Relaxed structures: Pnma LaRhO3(001) on P42/mnm SnO2(100)

1 cell of LaRhO3(001) on 3 of SnO2(100), with [100] along [01-1]; the film is strained by +3.0% and −1.6% in the plane and −0.7% along its normal. The learned potential PET-MAD placed the film on the substrate, for up to three pairs of terminations. DFT then relaxed up to 6 Å on each side of the interface, with the rest of the substrate held and the rest of the film rigid, and the same atoms of each slab alone.

The interface (16 La, 96 O, 16 Rh and 24 Sn atoms), relaxed in r2SCAN+rVV10:
152
Lattice="3.2048 4.7519 0 -6.4097 4.7519 0 0 0 53.76" pbc="T T F"
O -0.001 1.725 6.658
O -3.206 6.477 6.658
O -0.001 6.477 6.658
Sn -1.603 2.321 7.693
Sn -4.808 7.073 7.693
Sn -1.603 7.073 7.693
O -3.205 3.425 8.552
O 0 3.425 8.552
O -3.205 8.177 8.552
O -4.809 5.725 9.21
O -1.604 5.725 9.21
O 1.601 5.725 9.21
Sn -0.001 0.005 10.094
Sn -3.206 4.757 10.094
Sn -0.001 4.757 10.094
O -4.809 3.822 11.002
O -1.604 3.822 11.002
O 1.601 3.822 11.002
O 0 1.451 11.554
O -3.205 6.203 11.554
O 0 6.203 11.554
Sn -1.602 2.376 12.466
Sn 1.602 2.376 12.466
Sn -1.602 7.128 12.466
O -3.205 3.299 13.39
O 0 3.3 13.39
O -3.205 8.052 13.39
O -4.807 5.676 13.919
O -1.602 5.676 13.919
O 1.602 5.676 13.919
Sn 0 0 14.842
Sn -3.205 4.752 14.842
Sn 0 4.752 14.842
O -4.807 3.828 15.766
O -1.602 3.828 15.766
O 1.602 3.828 15.766
O 0 1.452 16.295
O -3.205 6.204 16.295
O 0 6.204 16.295
Sn -1.602 2.376 17.218
Sn 1.602 2.376 17.218
Sn -1.602 7.128 17.218
O -3.205 3.299 18.142
O 0 3.3 18.142
O -3.205 8.052 18.142
O -4.807 5.676 18.671
O -1.602 5.676 18.671
O 1.602 5.676 18.671
Sn 0 0 19.594
Sn -3.205 4.752 19.594
Sn 0 4.752 19.594
O -4.804 3.842 20.528
O -1.597 3.82 20.515
O 1.594 3.833 20.501
O -3.175 6.235 21.007
O -0.024 1.44 21.063
O -0.006 6.192 21.055
Sn -4.797 7.127 21.91
Sn -1.626 2.369 21.977
Sn -1.594 7.134 21.998
O -3.233 8.078 22.848
O 0.004 3.25 22.912
O -3.189 3.312 22.888
O -4.737 5.692 23.314
O -1.599 5.651 23.434
O 1.536 5.667 23.483
Sn 0.041 0.063 24.242
Sn -0.022 4.628 24.387
Sn -3.222 4.807 24.359
O -4.831 3.799 25.066
O -1.725 3.712 25.332
O 0.213 1.601 25.549
O 1.725 3.984 25.525
O -0.385 5.902 25.976
O -3.183 5.907 26.224
Rh 1.472 2.344 26.891
La -1.532 1.484 27.035
Rh -1.565 4.715 27.055
La -1.841 7.843 27.188
O -0.081 3.431 27.639
O -5.432 5.407 28.05
O -2.896 3.472 28.102
O -3.868 7.792 28.624
O -1.316 5.846 28.772
O 1.513 5.761 29.328
La -3.467 5.591 29.679
Rh -0.027 7.062 29.799
Rh -3.211 9.429 29.754
La 0.187 3.787 29.914
O -4.76 3.585 30.287
O 0.642 1.58 30.825
O -1.952 3.495 30.867
O -0.334 5.878 31.444
O 2.23 3.971 31.467
O -3.132 5.967 32.001
La -1.411 1.404 32.426
Rh -1.604 4.673 32.517
Rh -4.808 7.05 32.517
La -1.799 7.946 32.605
O -0.075 3.384 33.032
O -2.869 3.459 33.586
O -5.446 5.373 33.56
O -1.27 5.847 34.179
O -3.85 7.75 34.212
O 1.531 5.764 34.736
La -3.401 5.569 35.166
La 0.193 3.779 35.339
Rh -0.002 7.05 35.252
Rh -3.206 9.424 35.252
O -4.737 3.588 35.768
O 0.628 1.595 36.303
O -1.941 3.513 36.321
O 2.23 3.971 36.94
O -0.334 5.878 36.917
O -3.132 5.967 37.474
La -1.411 1.404 37.899
Rh -1.604 4.673 37.99
Rh -4.808 7.05 37.99
La -1.799 7.946 38.078
O -0.075 3.384 38.505
O -5.446 5.373 39.033
O -2.869 3.459 39.059
O -1.27 5.847 39.652
O -3.85 7.75 39.685
O 1.531 5.764 40.209
La -3.401 5.569 40.639
Rh -0.002 7.05 40.726
Rh -3.206 9.424 40.725
La 0.193 3.779 40.812
O -4.737 3.588 41.242
O 0.628 1.595 41.776
O -1.941 3.513 41.794
O 2.231 3.966 42.411
O -0.304 5.861 42.369
O -3.11 5.975 42.914
La -1.425 1.36 43.416
Rh -1.58 4.703 43.475
Rh -4.783 7.035 43.472
La -1.806 7.921 43.566
O -0.085 3.352 44.007
O -5.626 5.396 44.311
O -2.944 3.742 44.565
O -1.151 5.912 45.09
O -3.756 7.703 45.158
O 1.587 5.641 45.889
Rh -2.957 2.418 46.036
Rh -6.124 4.709 46.085
La 0.316 3.497 46.293
La -3.148 5.556 46.399
O -4.618 3.53 46.63
O -1.822 3.687 47.087
O -5.323 6.202 47.095

The strained slab of Pnma LaRhO3(001) alone (16 La, 48 O and 16 Rh atoms), relaxed in r2SCAN+rVV10:
80
Lattice="3.2048 4.7519 0 -6.4097 4.7519 0 0 0 34.56" pbc="T T F"
O 2.559 3.977 6.816
O -0.383 6.199 6.8
O -3.107 6.006 7.349
La -1.454 1.244 7.603
La -1.719 8.026 7.609
Rh -1.482 4.874 7.82
Rh -4.658 7.216 7.846
O -0.108 3.339 7.999
O -2.827 3.536 8.791
O -5.443 5.455 8.766
O -1.214 5.775 9.533
O -3.821 7.776 9.529
O 1.511 5.741 9.908
La -3.42 5.545 10.343
Rh 0.009 7.077 10.426
Rh -3.196 9.45 10.437
La 0.164 3.74 10.489
O -4.733 3.6 10.961
O 0.623 1.607 11.492
O -1.93 3.494 11.528
O 2.222 3.98 12.124
O -0.342 5.888 12.101
O -3.14 5.977 12.659
La -1.418 1.414 13.084
Rh -1.611 4.683 13.174
Rh -4.816 7.059 13.174
La -1.806 7.956 13.263
O -0.083 3.394 13.689
O -2.877 3.469 14.243
O -5.453 5.382 14.218
O -1.278 5.856 14.837
O -3.858 7.76 14.869
O 1.524 5.773 15.393
La -3.409 5.579 15.823
Rh -0.009 7.059 15.91
Rh -3.213 9.433 15.91
La 0.185 3.789 15.997
O -4.744 3.598 16.426
O 0.621 1.605 16.96
O -1.949 3.522 16.978
O 2.222 3.98 17.598
O -0.342 5.888 17.575
O -3.14 5.977 18.132
La -1.418 1.414 18.557
Rh -1.611 4.683 18.647
Rh -4.816 7.059 18.648
La -1.806 7.956 18.736
O -0.083 3.394 19.162
O -2.877 3.469 19.716
O -5.453 5.382 19.691
O -1.278 5.856 20.31
O -3.858 7.76 20.342
O 1.524 5.773 20.866
La -3.409 5.579 21.297
Rh -0.009 7.059 21.383
Rh -3.213 9.433 21.383
La 0.185 3.789 21.47
O -4.744 3.598 21.899
O 0.621 1.605 22.433
O -1.949 3.522 22.451
O -0.311 5.87 23.027
O 2.223 3.976 23.068
O -3.118 5.985 23.571
La -1.433 1.37 24.073
Rh -1.587 4.713 24.133
Rh -4.79 7.045 24.13
La -1.814 7.93 24.223
O -0.093 3.362 24.664
O -5.633 5.406 24.968
O -2.951 3.751 25.222
O -1.159 5.921 25.747
O -3.764 7.713 25.816
O 1.579 5.651 26.547
Rh -2.965 2.428 26.693
Rh -6.131 4.719 26.743
La 0.308 3.506 26.951
La -3.156 5.566 27.057
O -4.626 3.539 27.288
O -1.83 3.697 27.745
O -5.331 6.212 27.753
